Relaxed structures from a DFT study of a Ge dangling bond (backed by three Ge) near the interface of GeO2 on Ge(001)

They can include metastable forms and reference structures, such as a clean host or a free molecule. Learned potentials proposed many of the starting structures, and made any amorphous part.

A reaction's end (Ge124H6O63), relaxed in r2SCAN:
193
Lattice="11.3532 0 0 0 11.3532 0 0.4811 -0.3806 28.5721" pbc="T T T"
H 4.353 9.323 0.076
O 4.99 4.916 0.163
O 5.776 0.615 0.549
O 3.188 2.877 0.798
O 8.569 8.257 0.789
Ge 7.215 1.378 1.311
Ge 2.305 1.453 1.294
Ge 10.505 4.769 1.268
Ge 2.012 7.405 1.29
Ge 9.77 9.479 1.318
Ge 4.312 4.063 1.55
Ge 3.897 9.09 1.497
Ge 7.502 7.09 1.676
H 0.938 2.026 2.069
Ge 0.182 8.377 2.665
Ge 8.571 11.178 2.655
Ge 5.945 2.8 2.844
Ge 2.911 5.618 2.773
Ge 3.17 11.082 2.798
Ge 11.173 3.019 2.858
Ge 8.848 5.54 2.945
Ge 5.759 8.299 2.877
Ge 9.991 1.262 4.128
Ge 4.518 1.292 4.199
Ge 1.51 4.192 4.218
Ge 7.171 9.845 4.185
Ge 1.485 9.875 4.156
Ge 7.29 4.219 4.297
Ge 4.371 6.898 4.296
Ge 10.187 7.04 4.28
Ge 2.992 2.725 5.552
Ge 8.659 2.708 5.636
Ge 2.947 8.432 5.594
Ge 8.666 8.459 5.587
Ge 11.445 11.272 5.598
Ge 5.808 5.547 5.715
Ge 0.188 5.607 5.711
Ge 5.858 11.255 5.686
Ge 1.553 1.331 6.988
Ge 10.09 4.145 7.046
Ge 7.257 7.028 7.025
Ge 4.39 9.826 7.032
Ge 7.268 1.317 7.098
Ge 4.388 4.105 7.072
Ge 1.598 7.017 7.098
Ge 10.056 9.851 7.058
Ge 2.965 -0.092 8.412
Ge 8.656 5.585 8.425
Ge 8.674 -0.095 8.515
Ge 0.168 2.739 8.454
Ge 5.823 2.715 8.488
Ge 3.005 5.57 8.494
Ge 5.831 8.421 8.456
Ge 11.485 8.419 8.467
Ge 1.578 9.839 9.85
Ge 4.374 1.3 9.867
Ge 10.12 1.327 9.901
Ge 1.569 4.146 9.903
Ge 7.25 4.181 9.854
Ge 4.443 6.992 9.896
Ge 10.06 6.983 9.874
Ge 7.229 9.835 9.909
Ge 0.19 -0.119 11.292
Ge 5.763 -0.112 11.296
Ge 3.003 2.724 11.318
Ge 8.692 2.795 11.259
Ge 5.842 5.556 11.311
Ge 11.482 5.571 11.29
Ge 3.009 8.44 11.272
Ge 8.652 8.397 11.311
Ge 7.19 1.399 12.583
Ge 1.577 7.01 12.646
Ge 1.617 1.262 12.734
Ge 4.413 4.157 12.747
Ge 7.228 6.976 12.74
Ge 10.121 9.813 12.69
Ge 10.093 4.165 12.754
Ge 4.373 9.837 12.782
Ge 8.616 -0.032 13.889
Ge 11.559 2.69 14.093
Ge 2.955 5.606 14.092
Ge 11.576 8.389 14.134
Ge 5.843 2.728 14.154
Ge 8.673 5.607 14.172
Ge 5.773 8.371 14.159
Ge 2.985 -0.113 14.287
Ge 7.311 9.863 15.318
Ge 10.055 1.246 15.371
Ge 1.621 4.12 15.501
Ge 7.254 4.171 15.574
Ge 4.263 7.019 15.626
Ge 10.178 6.964 15.574
Ge 4.518 1.267 15.664
Ge 1.552 9.775 15.736
Ge 9.161 8.943 16.578
Ge 10.88 10.763 16.722
Ge 8.943 2.881 16.782
Ge 6.029 -0.223 16.905
Ge 3.331 3.038 16.924
Ge 11.352 5.265 16.903
Ge 5.633 5.461 16.889
O 10.098 4.09 17.322
Ge 2.949 8.4 17.291
O 4.485 4.256 17.536
H 6.915 0.621 17.818
H 0.581 5.631 18.247
O 6.375 6.452 18.174
O 8.403 8.827 18.191
O 10.788 0.157 18.344
O 8.464 2.155 18.331
O 2.512 2.468 18.39
Ge 4.707 9.723 18.388
O 2.097 7.434 18.592
O 3.955 11.087 19.238
O 10.683 7.497 19.352
O 6.748 3.916 19.55
Ge 6.356 7.223 19.749
Ge 9.198 8.395 19.683
O 5.514 8.754 19.65
O 1.105 9.747 19.688
Ge 8.254 3.029 19.82
Ge 0.964 8.008 19.814
Ge 11.066 10.793 19.903
Ge 2.607 2.954 20.065
O 9.638 4.019 20.181
O 3.851 4.153 20.294
O 1.127 3.765 20.472
O 7.959 7.455 20.458
O 9.712 9.847 20.526
Ge 5.511 4.41 20.71
Ge 3.975 0.225 20.901
O 11.477 0.751 20.94
O 5.625 6.139 20.928
O 2.855 1.546 21.064
O 8.049 1.913 21.146
O 5.602 0.71 21.318
Ge 10.962 3.9 21.313
O 1.265 7.593 21.485
O 3.521 10.212 21.877
Ge 6.58 1.921 22.099
O 10.902 5.435 22.096
O 5.897 3.535 22.177
Ge 11.237 1.095 22.634
O 10.691 2.749 22.593
O 5.714 8.409 22.592
Ge 0.45 6.732 22.789
O 10.077 -0.026 23.241
Ge 4.442 9.496 23.169
O 1.31 0.962 23.639
O 3.402 2.865 23.562
O 10.478 7.568 23.626
O 7.003 1.529 23.727
O 7.731 6.43 23.719
Ge 6.145 7.19 23.805
O 1.737 6.249 23.879
H 3.916 3.571 23.972
O 4.701 6.155 23.998
O 3.249 8.635 24.11
O 5.041 10.835 24.126
Ge 2.12 2.217 24.547
Ge 6.584 0.099 24.626
Ge 9.273 6.72 24.613
Ge 3.204 6.947 24.563
O 7.944 10.352 24.604
Ge 9.537 -0.273 24.894
O 0.995 3.496 24.892
O 10.077 5.237 25.08
O 6.075 8.26 25.204
O 10.474 9.785 25.578
H 9.515 0.987 25.734
O 2.87 1.444 25.929
Ge 11.233 4.269 25.98
O 8.782 7.615 26.05
O 6.462 0.682 26.272
O 3.084 6.732 26.296
O 1.722 10.106 26.418
Ge 7.146 8.019 26.553
O 10.35 3.001 26.799
O 11.78 7.698 26.927
Ge 11.531 9.421 26.889
Ge 2.73 0.053 26.95
O 0.884 5.072 27.185
O 6.419 6.629 27.306
Ge 1.725 6.607 27.428
O 4.268 10.686 27.368
O 6.997 9.471 27.524
Ge 5.999 10.93 27.53
O 8.085 4.306 27.67
Ge 9.404 3.274 28.293
O 1.939 0.565 28.433
O 10.866 9.922 28.435
Ge 6.981 5.422 28.453
O 8.665 1.665 28.569

A reaction's end (Ge124H6O63), relaxed in r2SCAN:
193
Lattice="11.3532 0 0 0 11.3532 0 0.4811 -0.3806 28.5721" pbc="T T T"
O 5.007 4.848 0.123
H 4.354 9.29 0.092
O 5.839 0.549 0.586
O 3.173 2.833 0.831
O 8.615 8.252 0.796
Ge 7.24 1.39 1.316
Ge 10.531 4.782 1.254
Ge 2 7.429 1.286
Ge 9.788 9.522 1.343
Ge 1.907 1.728 1.452
Ge 4.28 4.037 1.529
Ge 7.23 7.38 1.462
Ge 3.761 9.237 1.483
Ge 0.093 2.905 2.66
H 7.893 6.545 2.711
Ge 0.178 8.37 2.676
Ge 2.972 11.235 2.714
Ge 8.623 11.232 2.673
Ge 5.913 2.776 2.834
Ge 2.939 5.645 2.754
Ge 5.633 8.512 2.897
Ge 8.971 5.309 3.08
Ge 10.123 1.312 4.067
Ge 4.476 1.25 4.159
Ge 1.547 4.186 4.185
Ge 1.512 9.865 4.164
Ge 7.217 9.894 4.195
Ge 7.26 4.121 4.346
Ge 4.411 6.91 4.266
Ge 10.213 7.014 4.295
Ge 3.022 2.728 5.535
Ge 8.729 2.658 5.625
Ge 2.974 8.419 5.588
Ge 8.675 8.441 5.582
Ge 0.118 11.265 5.588
Ge 0.234 5.576 5.707
Ge 5.83 5.551 5.711
Ge 5.856 11.268 5.675
Ge 1.576 1.333 6.976
Ge 10.112 4.136 7.042
Ge 7.273 7.025 7.03
Ge 4.407 9.823 7.027
Ge 10.069 9.853 7.042
Ge 7.291 1.307 7.086
Ge 4.399 4.109 7.065
Ge 1.623 7.011 7.093
Ge 2.983 -0.089 8.405
Ge 8.679 5.58 8.421
Ge 8.68 -0.109 8.511
Ge 0.187 2.729 8.452
Ge 5.851 2.723 8.473
Ge 3.019 5.564 8.497
Ge 0.149 8.419 8.452
Ge 5.842 8.419 8.456
Ge 1.593 9.839 9.841
Ge 4.399 1.302 9.855
Ge 10.131 1.318 9.893
Ge 1.584 4.139 9.904
Ge 7.27 4.181 9.852
Ge 4.456 6.988 9.897
Ge 10.081 6.982 9.868
Ge 7.242 9.826 9.912
Ge 0.203 -0.125 11.287
Ge 5.778 -0.113 11.293
Ge 3.023 2.719 11.314
Ge 8.708 2.789 11.255
Ge 5.858 5.553 11.31
Ge 11.498 5.568 11.289
Ge 3.02 8.439 11.269
Ge 8.668 8.39 11.309
Ge 7.205 1.398 12.583
Ge 1.59 7.01 12.647
Ge 1.631 1.258 12.729
Ge 4.428 4.155 12.746
Ge 7.242 6.972 12.74
Ge 10.134 9.81 12.69
Ge 10.106 4.163 12.752
Ge 4.385 9.837 12.779
Ge 8.63 -0.033 13.89
Ge 11.572 2.687 14.091
Ge 2.969 5.605 14.092
Ge 11.586 8.386 14.137
Ge 5.855 2.725 14.156
Ge 8.685 5.604 14.174
Ge 5.786 8.371 14.157
Ge 2.995 -0.115 14.286
Ge 7.321 9.863 15.319
Ge 10.067 1.245 15.375
Ge 1.632 4.12 15.498
Ge 7.264 4.169 15.578
Ge 4.277 7.02 15.627
Ge 10.187 6.964 15.579
Ge 4.527 1.265 15.664
Ge 1.559 9.776 15.737
Ge 9.17 8.945 16.582
Ge 10.891 10.767 16.734
Ge 8.951 2.878 16.788
Ge 3.338 3.038 16.925
Ge 11.361 5.261 16.905
Ge 5.643 5.46 16.895
Ge 6.035 11.127 16.908
O 10.111 4.083 17.326
Ge 2.955 8.399 17.289
O 4.493 4.255 17.537
H 6.919 0.619 17.821
H 0.593 5.622 18.249
O 6.383 6.436 18.192
O 8.404 8.829 18.192
O 8.466 2.148 18.335
O 10.802 0.163 18.357
O 2.519 2.475 18.393
Ge 4.709 9.721 18.392
O 2.1 7.428 18.585
O 3.959 11.085 19.245
O 10.682 7.495 19.343
O 6.744 3.898 19.561
Ge 9.201 8.398 19.683
O 5.509 8.743 19.651
O 1.112 9.74 19.68
Ge 8.251 3.013 19.828
Ge 6.36 7.219 19.761
Ge 0.965 8.002 19.804
Ge 11.079 10.791 19.914
Ge 2.612 2.965 20.067
O 9.637 4.003 20.182
O 3.853 4.168 20.301
O 1.128 3.77 20.474
O 7.963 7.464 20.465
O 9.722 9.846 20.529
Ge 5.515 4.402 20.724
Ge 3.972 0.229 20.907
O 11.503 0.73 20.97
O 5.653 6.13 20.953
O 2.865 1.56 21.068
O 8.047 1.902 21.159
O 5.602 0.694 21.332
Ge 10.961 3.893 21.314
O 1.257 7.584 21.476
O 3.494 10.229 21.89
Ge 6.579 1.906 22.115
O 10.885 5.43 22.093
O 5.891 3.519 22.19
O 10.69 2.744 22.594
O 5.672 8.41 22.555
Ge 11.236 1.09 22.658
Ge 0.426 6.736 22.778
Ge 4.417 9.499 23.172
O 10.054 -0.016 23.253
O 3.404 2.831 23.598
O 10.444 7.576 23.596
O 1.288 0.968 23.694
O 6.995 1.513 23.746
O 7.7 6.423 23.689
Ge 6.106 7.172 23.745
O 1.698 6.26 23.887
H 3.919 3.547 23.991
O 4.663 6.141 23.958
O 3.221 8.631 24.103
O 5.03 10.824 24.138
Ge 6.568 0.086 24.648
Ge 2.103 2.231 24.59
Ge 9.24 6.73 24.583
Ge 3.18 6.943 24.551
O 7.933 10.341 24.638
Ge 9.528 -0.273 24.909
O 0.991 3.545 24.868
O 10.046 5.255 25.077
O 6.019 8.246 25.145
O 10.491 9.797 25.58
H 9.496 0.985 25.751
O 2.816 1.521 26.02
Ge 11.222 4.296 25.962
O 8.735 7.638 26.01
O 6.431 0.66 26.297
O 3.078 6.718 26.285
Ge 7.087 8.015 26.488
O 1.726 10.188 26.502
O 10.359 3.01 26.778
O 11.798 7.738 26.921
Ge 11.543 9.461 26.904
Ge 2.665 0.17 27.099
O 0.854 5.101 27.183
O 6.393 6.585 27.221
Ge 1.72 6.626 27.424
O 6.888 9.419 27.515
O 4.206 10.792 27.497
Ge 5.949 10.931 27.567
O 8.148 4.345 27.671
Ge 9.444 3.267 28.29
Ge 6.952 5.387 28.376
O 10.838 9.942 28.439
O 1.773 0.682 28.511
O 8.652 1.686 28.548

A reaction's end (Ge124H6O63), relaxed in r2SCAN:
193
Lattice="11.3532 0 0 0 11.3532 0 0.4811 -0.3806 28.5721" pbc="T T T"
O 8.211 2.056 0.009
O 4.973 4.83 0.104
H 4.364 9.299 0.076
O 5.786 0.617 0.551
O 3.108 2.829 0.842
O 8.55 8.209 0.775
Ge 7.22 1.381 1.306
Ge 10.511 4.724 1.28
Ge 2.002 7.459 1.268
Ge 9.733 9.449 1.301
Ge 1.946 1.612 1.439
Ge 4.275 4 1.502
Ge 3.864 9.168 1.495
Ge 7.463 7.068 1.676
Ge 11.219 2.621 2.384
Ge 8.542 11.143 2.639
Ge 2.967 5.663 2.687
Ge 0.169 8.386 2.662
Ge 3.052 11.175 2.731
Ge 5.923 2.787 2.832
Ge 8.826 5.508 2.921
Ge 5.734 8.328 2.856
H 0.67 3.307 3.708
Ge 10.012 1.214 4.055
Ge 1.51 9.869 4.148
Ge 4.502 1.258 4.16
Ge 10.17 7.022 4.244
Ge 7.16 9.83 4.187
Ge 7.281 4.197 4.28
Ge 4.389 6.904 4.291
Ge 1.749 4.387 4.37
Ge 3.075 2.706 5.597
Ge 8.693 2.687 5.573
Ge 2.953 8.425 5.588
Ge 8.675 8.45 5.575
Ge 0.102 11.258 5.572
Ge 5.828 5.543 5.706
Ge 0.171 5.644 5.736
Ge 5.853 11.254 5.67
Ge 1.551 1.331 6.973
Ge 10.097 4.119 7.026
Ge 7.268 7.029 7.019
Ge 4.396 9.822 7.024
Ge 10.064 9.852 7.045
Ge 7.292 1.315 7.062
Ge 4.432 4.119 7.103
Ge 1.61 7.035 7.114
Ge 2.971 -0.09 8.4
Ge 8.67 5.577 8.409
Ge 8.678 -0.096 8.499
Ge 0.177 2.735 8.451
Ge 5.865 2.711 8.489
Ge 3.012 5.571 8.501
Ge 5.838 8.42 8.45
Ge 11.492 8.433 8.473
Ge 4.389 1.3 9.854
Ge 10.123 1.322 9.894
Ge 1.576 4.144 9.903
Ge 7.274 4.182 9.857
Ge 4.451 6.996 9.897
Ge 10.069 6.979 9.865
Ge 1.587 9.849 9.852
Ge 7.237 9.835 9.901
Ge 0.196 -0.116 11.292
Ge 5.771 -0.113 11.291
Ge 3.016 2.721 11.311
Ge 8.708 2.794 11.262
Ge 5.853 5.556 11.307
Ge 11.49 5.571 11.289
Ge 3.017 8.445 11.272
Ge 8.659 8.395 11.303
Ge 7.198 1.399 12.58
Ge 1.584 7.013 12.645
Ge 1.626 1.264 12.733
Ge 4.422 4.158 12.743
Ge 7.236 6.978 12.738
Ge 10.127 9.811 12.687
Ge 10.104 4.166 12.757
Ge 4.382 9.839 12.782
Ge 8.622 -0.033 13.887
Ge 11.57 2.692 14.096
Ge 2.964 5.608 14.089
Ge 11.581 8.39 14.135
Ge 5.85 2.728 14.153
Ge 8.68 5.609 14.171
Ge 5.78 8.372 14.159
Ge 2.991 -0.112 14.287
Ge 7.317 9.864 15.319
Ge 10.061 1.246 15.372
Ge 1.63 4.124 15.501
Ge 7.26 4.173 15.573
Ge 4.27 7.021 15.626
Ge 10.182 6.967 15.576
Ge 4.524 1.268 15.663
Ge 1.555 9.778 15.738
Ge 9.166 8.947 16.581
Ge 10.886 10.768 16.73
Ge 8.946 2.88 16.782
Ge 6.031 -0.224 16.907
Ge 3.337 3.04 16.925
Ge 11.356 5.266 16.903
Ge 5.639 5.463 16.891
O 10.107 4.085 17.319
Ge 2.951 8.4 17.292
O 4.492 4.257 17.536
H 6.917 0.622 17.819
H 0.585 5.628 18.249
O 6.381 6.452 18.176
O 8.403 8.832 18.192
O 8.461 2.155 18.331
O 10.793 0.163 18.353
O 2.519 2.469 18.39
Ge 4.707 9.723 18.392
O 2.099 7.431 18.59
O 3.955 11.088 19.24
O 10.682 7.497 19.343
O 6.746 3.913 19.553
Ge 9.2 8.397 19.683
O 5.513 8.752 19.651
O 1.108 9.744 19.677
Ge 8.251 3.025 19.823
Ge 6.358 7.223 19.752
Ge 0.963 8.006 19.809
Ge 11.074 10.794 19.91
Ge 2.609 2.959 20.064
O 9.638 4.012 20.177
O 3.849 4.162 20.294
O 1.125 3.766 20.464
O 7.961 7.459 20.459
O 9.719 9.847 20.528
Ge 5.51 4.409 20.715
Ge 3.974 0.228 20.904
O 5.632 6.137 20.932
O 11.497 0.738 20.959
O 2.861 1.555 21.068
O 8.046 1.912 21.151
O 5.604 0.704 21.319
Ge 10.962 3.898 21.31
O 1.253 7.597 21.483
O 3.511 10.216 21.877
Ge 6.577 1.916 22.105
O 10.894 5.437 22.087
O 5.889 3.529 22.18
Ge 11.237 1.094 22.649
O 10.695 2.75 22.591
O 5.7 8.412 22.591
Ge 0.431 6.738 22.786
O 10.054 -0.011 23.241
Ge 4.428 9.498 23.171
O 3.421 2.81 23.614
O 10.454 7.573 23.614
O 1.292 0.96 23.678
O 6.995 1.523 23.734
O 7.715 6.43 23.716
Ge 6.127 7.186 23.798
O 1.714 6.255 23.881
H 3.931 3.526 24.012
O 4.682 6.151 23.982
O 3.23 8.634 24.103
O 5.028 10.833 24.129
Ge 6.569 0.095 24.634
Ge 2.107 2.211 24.591
Ge 9.254 6.731 24.612
Ge 3.19 6.946 24.554
O 7.93 10.348 24.613
Ge 9.525 -0.276 24.895
O 0.999 3.526 24.874
O 10.068 5.253 25.081
O 6.046 8.246 25.204
O 10.482 9.784 25.555
H 9.502 0.977 25.745
O 2.798 1.482 26.022
Ge 11.234 4.285 25.967
O 8.753 7.624 26.048
O 6.433 0.676 26.279
O 3.079 6.728 26.288
O 1.712 10.128 26.471
Ge 7.113 8.011 26.557
O 10.352 3.007 26.775
O 11.772 7.704 26.913
Ge 11.518 9.428 26.886
Ge 2.674 0.095 27.058
O 0.875 5.081 27.187
O 6.397 6.612 27.308
Ge 1.718 6.618 27.416
O 4.224 10.724 27.425
O 6.945 9.463 27.523
Ge 5.958 10.935 27.543
O 8.09 4.314 27.667
Ge 9.415 3.286 28.27
Ge 6.943 5.39 28.449
O 10.802 9.903 28.418
O 1.811 0.566 28.503

A reaction's end (Ge124H6O63), relaxed in r2SCAN:
193
Lattice="11.3532 0 0 0 11.3532 0 0.4811 -0.3806 28.5721" pbc="T T T"
O 8.188 2.084 0.004
O 4.974 4.831 0.1
H 4.383 9.279 0.08
O 5.821 0.577 0.57
O 3.137 2.811 0.812
O 8.546 8.213 0.799
Ge 7.233 1.384 1.313
Ge 10.54 4.742 1.297
Ge 2.052 7.408 1.264
Ge 9.717 9.473 1.298
Ge 1.918 1.669 1.456
Ge 4.258 4.012 1.498
Ge 3.86 9.171 1.494
Ge 7.404 7.106 1.662
Ge 0.201 8.4 2.578
Ge 0.096 2.842 2.652
Ge 8.629 5.307 2.723
Ge 3.017 11.178 2.699
Ge 8.606 11.203 2.658
Ge 5.863 2.736 2.819
Ge 2.939 5.619 2.754
Ge 5.723 8.365 2.888
Ge 10.098 1.293 4.055
H 9.23 6.078 4.059
Ge 4.451 1.229 4.168
Ge 1.528 4.167 4.165
Ge 1.505 9.864 4.153
Ge 7.187 9.878 4.175
Ge 7.196 4.107 4.3
Ge 4.385 6.9 4.282
Ge 10.375 7.225 4.402
Ge 3.01 2.731 5.534
Ge 8.707 2.681 5.58
Ge 2.959 8.42 5.587
Ge 8.664 8.517 5.625
Ge 0.11 11.273 5.581
Ge 5.813 5.545 5.705
Ge 0.255 5.568 5.718
Ge 5.85 11.264 5.669
Ge 1.571 1.334 6.972
Ge 10.088 4.143 7.023
Ge 7.274 7.018 7.017
Ge 4.4 9.823 7.022
Ge 7.291 1.318 7.064
Ge 4.397 4.102 7.069
Ge 1.632 7.012 7.109
Ge 10.083 9.888 7.078
Ge 2.978 -0.088 8.403
Ge 0.176 2.738 8.435
Ge 8.672 5.583 8.421
Ge 5.841 8.418 8.445
Ge 8.675 -0.08 8.52
Ge 5.849 2.716 8.469
Ge 3.026 5.562 8.506
Ge 0.149 8.418 8.463
Ge 7.263 4.18 9.849
Ge 1.593 9.841 9.844
Ge 4.395 1.301 9.853
Ge 10.129 1.337 9.898
Ge 1.575 4.141 9.899
Ge 4.46 6.992 9.898
Ge 10.074 6.984 9.87
Ge 7.238 9.833 9.903
Ge 0.2 -0.118 11.284
Ge 5.773 -0.113 11.291
Ge 3.016 2.72 11.309
Ge 8.704 2.8 11.261
Ge 5.857 5.555 11.31
Ge 11.494 5.57 11.289
Ge 3.022 8.443 11.271
Ge 8.662 8.397 11.306
Ge 7.201 1.399 12.58
Ge 1.588 7.012 12.645
Ge 1.629 1.261 12.729
Ge 4.422 4.157 12.742
Ge 7.24 6.976 12.74
Ge 10.13 9.815 12.686
Ge 10.104 4.169 12.757
Ge 4.384 9.839 12.781
Ge 8.626 -0.031 13.889
Ge 11.57 2.689 14.091
Ge 2.966 5.606 14.091
Ge 11.584 8.391 14.133
Ge 5.851 2.727 14.151
Ge 8.683 5.61 14.175
Ge 5.783 8.371 14.158
Ge 2.993 -0.113 14.286
Ge 7.32 9.864 15.318
Ge 10.065 1.246 15.374
Ge 1.63 4.12 15.499
Ge 7.26 4.171 15.574
Ge 4.273 7.02 15.627
Ge 10.187 6.968 15.577
Ge 4.527 1.266 15.662
Ge 1.557 9.777 15.737
Ge 9.169 8.947 16.582
Ge 10.889 10.768 16.732
Ge 8.948 2.881 16.784
Ge 6.034 -0.226 16.906
Ge 3.338 3.037 16.924
Ge 11.36 5.264 16.903
Ge 5.639 5.46 16.892
O 10.105 4.089 17.319
Ge 2.953 8.399 17.291
O 4.491 4.255 17.535
H 6.918 0.62 17.819
H 0.59 5.625 18.248
O 6.382 6.443 18.182
O 8.405 8.829 18.191
O 8.464 2.153 18.331
O 10.796 0.162 18.355
O 2.522 2.466 18.39
Ge 4.709 9.721 18.392
O 2.1 7.429 18.588
O 3.959 11.086 19.241
O 10.684 7.495 19.342
O 6.745 3.904 19.557
O 5.513 8.745 19.65
Ge 9.201 8.395 19.683
O 1.109 9.742 19.677
Ge 8.251 3.019 19.825
Ge 6.359 7.218 19.756
Ge 0.965 8.004 19.808
Ge 11.075 10.791 19.913
Ge 2.611 2.958 20.064
O 9.638 4.008 20.176
O 3.851 4.161 20.297
O 1.126 3.765 20.461
O 7.963 7.457 20.46
O 9.72 9.844 20.529
Ge 5.513 4.402 20.721
Ge 3.975 0.227 20.905
O 5.641 6.131 20.94
O 11.495 0.733 20.965
O 2.862 1.554 21.068
O 8.049 1.908 21.155
O 5.606 0.7 21.32
Ge 10.963 3.897 21.308
O 1.257 7.593 21.481
O 3.509 10.219 21.88
Ge 6.58 1.908 22.11
O 10.893 5.436 22.082
O 5.89 3.521 22.186
O 10.695 2.752 22.59
O 5.695 8.407 22.572
Ge 11.228 1.094 22.654
Ge 0.432 6.735 22.782
O 10.032 0.002 23.245
Ge 4.43 9.494 23.168
O 3.411 2.797 23.625
O 10.454 7.571 23.606
O 1.279 0.953 23.689
O 6.999 1.514 23.74
O 7.716 6.425 23.707
Ge 6.125 7.179 23.775
O 1.712 6.252 23.879
H 3.929 3.504 24.027
O 4.681 6.145 23.967
O 3.23 8.629 24.096
O 5.034 10.826 24.128
Ge 3.191 6.941 24.545
Ge 6.57 0.089 24.645
Ge 2.095 2.205 24.602
Ge 9.252 6.732 24.605
O 7.934 10.344 24.641
Ge 9.533 -0.281 24.905
O 0.987 3.522 24.876
O 10.07 5.26 25.088
O 6.04 8.248 25.174
O 10.518 9.782 25.53
H 9.517 0.962 25.77
O 2.782 1.482 26.037
Ge 11.233 4.29 25.974
O 8.749 7.638 26.033
O 6.414 0.673 26.287
O 3.085 6.723 26.279
Ge 7.101 8.015 26.529
O 1.726 10.124 26.524
O 10.351 3.02 26.793
O 11.781 7.699 26.927
Ge 11.522 9.422 26.886
Ge 2.654 0.121 27.106
O 0.887 5.076 27.192
O 6.386 6.602 27.259
Ge 1.732 6.612 27.417
O 6.919 9.451 27.511
O 4.206 10.762 27.49
Ge 5.947 10.935 27.557
O 8.108 4.348 27.676
Ge 9.418 3.302 28.287
Ge 6.926 5.406 28.426
O 10.763 9.901 28.396
O 1.764 0.612 28.527
